Relaxed surfaces of Ba4LiGe2N5O (P-1)

Miller indices refer to the conventional cell with roughly a = 6.2 Å, b = 6.2 Å, c = 14.2 Å, alpha = 100.9°, beta = 99.0°, gamma = 112.7°. A slab's termination, or an adsorbate's site, needn't be the most stable one. Unless it was free, the lattice is the bulk crystal's, which may come from another functional.

A (01-2) slab (24 Ba, 12 Ge, 6 Li, 30 N and 6 O atoms), relaxed in r2SCAN:
78
Lattice="6.1828 0 0 -1.0596 15.507 0 0 0 28.9981" pbc="T T F"
Ba 4.05 3.138 8.016
Ba 5.316 6.81 7.993
Ba 1.615 14.499 7.975
Ba 0.153 10.859 8.124
N 0.488 4.118 8.418
N 2.923 12.028 8.416
O 2.078 1.423 8.765
N 4.387 9.083 8.821
N 3.426 5.474 8.931
N -0.439 13.617 8.973
Ge 3.285 10.414 9.448
Ge 0.862 2.619 9.485
Ge 1.725 5.121 9.53
Ge 4.155 12.911 9.524
Li 2.371 7.884 9.562
Li 4.857 15.413 9.596
N 5.53 1.807 10.104
N 1.672 9.833 10.103
N 0.814 6.565 10.224
O 3.183 14.343 10.196
N 1.811 3.619 10.84
N 4.294 11.546 10.819
Ba 4.961 4.772 11.089
Ba 1.139 12.506 11.137
Ba 3.325 1.016 11.167
Ba -0.308 8.668 11.192
Ba 0.403 1.889 12.853
Ba 1.688 5.849 12.892
Ba 2.959 9.707 12.851
Ba 4.045 13.541 12.992
N 0.813 14.738 13.194
N 4.47 6.826 13.267
N 4.392 1.022 13.836
O 5.745 4.143 13.787
N 1.904 11.842 13.778
N 0.99 8.426 13.853
Ge 2.887 0.219 14.463
Li 3.781 2.832 14.499
Ge 4.675 5.446 14.535
Ge 5.548 7.93 14.519
Li 0.16 10.586 14.499
Ge 0.954 13.241 14.479
N -0.671 12.746 15.146
O 1.817 1.522 15.211
N 3.17 4.643 15.162
N 4.598 9.33 15.22
N 2.032 14.346 15.731
N 5.689 6.434 15.804
Ba 2.458 7.631 16.006
Ba 0.976 3.776 16.146
Ba 3.543 11.465 16.148
Ba 4.814 15.322 16.106
Ba 4.237 4.649 17.831
Ba 0.628 12.503 17.806
Ba 2.601 0.893 17.91
Ba 5.363 8.665 17.861
N 5.751 2.045 18.158
N 2.208 9.626 18.179
O 3.32 6.828 18.803
N -0.494 14.607 18.774
N 2.032 3.858 18.894
N 4.831 11.339 18.895
Li 1.646 5.759 19.402
Li 4.131 13.288 19.436
Ge 5.837 0.543 19.468
Ge 0.517 3.046 19.514
Ge 2.348 8.261 19.475
Ge 3.217 10.757 19.55
N 0.758 7.555 20.025
N 4.135 0.191 20.067
O 5.484 4.242 20.233
N 2.116 12.089 20.178
N 0.891 1.547 20.58
N 3.579 9.144 20.582
Ba 0.166 10.312 20.874
Ba 3.512 2.527 20.982
Ba 4.887 6.673 21.023
Ba 1.187 14.362 21.005

A (10-2) slab (24 Ba, 12 Ge, 6 Li, 30 N and 6 O atoms), relaxed in r2SCAN:
78
Lattice="6.2035 0 0 1.107 15.5158 0 0 0 28.9602" pbc="T T F"
Ba 1.616 3.088 8.011
Ba 5.289 10.907 7.976
Ba 6.481 6.734 8.051
Ba 3.798 14.619 8.06
N 2.966 5.728 8.431
N 6.647 13.378 8.353
N 0.691 0.83 8.842
O 3.309 12.187 8.847
N 5.919 4.464 8.925
N 4.226 8.742 8.984
Ge 6.953 14.95 9.435
Ge 4.205 4.714 9.542
Ge 3.378 7.213 9.497
Li 2.398 9.637 9.545
Ge 1.597 12.434 9.503
Li 4.893 1.917 9.575
N 0.868 10.86 10.059
N 5.32 15.492 10.103
N 3.348 3.236 10.215
O 1.711 7.743 10.158
N 1.754 13.824 10.794
N 4.224 6.187 10.889
Ba 1.267 5.053 11.135
Ba 4.82 12.878 11.106
Ba 2.214 1.131 11.194
Ba 5.862 8.917 11.179
Ba 5.475 0.192 12.847
Ba 2.947 7.965 12.849
Ba 4.163 3.987 12.884
Ba 1.498 11.871 12.911
N 4.523 10.667 13.146
N 0.802 3.025 13.237
N 3.491 1.464 13.835
O 0.902 9.231 13.769
N 5.523 13.572 13.755
N 1.768 5.961 13.925
Ge 4.603 12.147 14.447
Ge 1.857 1.917 14.513
Ge 1.013 4.411 14.499
Li 6.332 7.032 14.48
Ge 5.448 9.653 14.461
Li 3.784 14.79 14.48
N 4.692 8.104 15.036
N 2.97 12.601 15.125
N 0.938 0.493 15.205
O 5.559 4.834 15.192
N 5.659 11.039 15.723
N 1.938 3.398 15.815
Ba 4.963 2.193 16.049
Ba 3.514 6.1 16.111
Ba 2.298 10.077 16.076
Ba 7.19 13.873 16.113
Ba 0.599 5.147 17.781
Ba 5.194 9.011 17.825
Ba 4.246 12.933 17.766
Ba 1.641 1.186 17.855
N 2.237 7.877 18.071
N 4.706 0.241 18.166
N 3.113 10.829 18.745
O 4.75 6.321 18.802
N 5.593 3.205 18.901
N 2.247 14.089 18.858
Li 4.063 4.427 19.416
Ge 2.255 9.351 19.418
Li 1.568 12.148 19.385
Ge 4.864 1.63 19.457
Ge 3.082 6.852 19.463
Ge 6.818 14.63 19.525
N 2.234 5.323 19.976
N 6.745 9.601 20.035
O 3.152 1.877 20.113
N 5.769 13.234 20.119
N 3.495 8.337 20.529
N 6.017 0.686 20.608
Ba 6.183 7.331 20.909
Ba 4.844 10.976 20.949
Ba 3.769 14.961 20.9
Ba 1.172 3.157 20.985
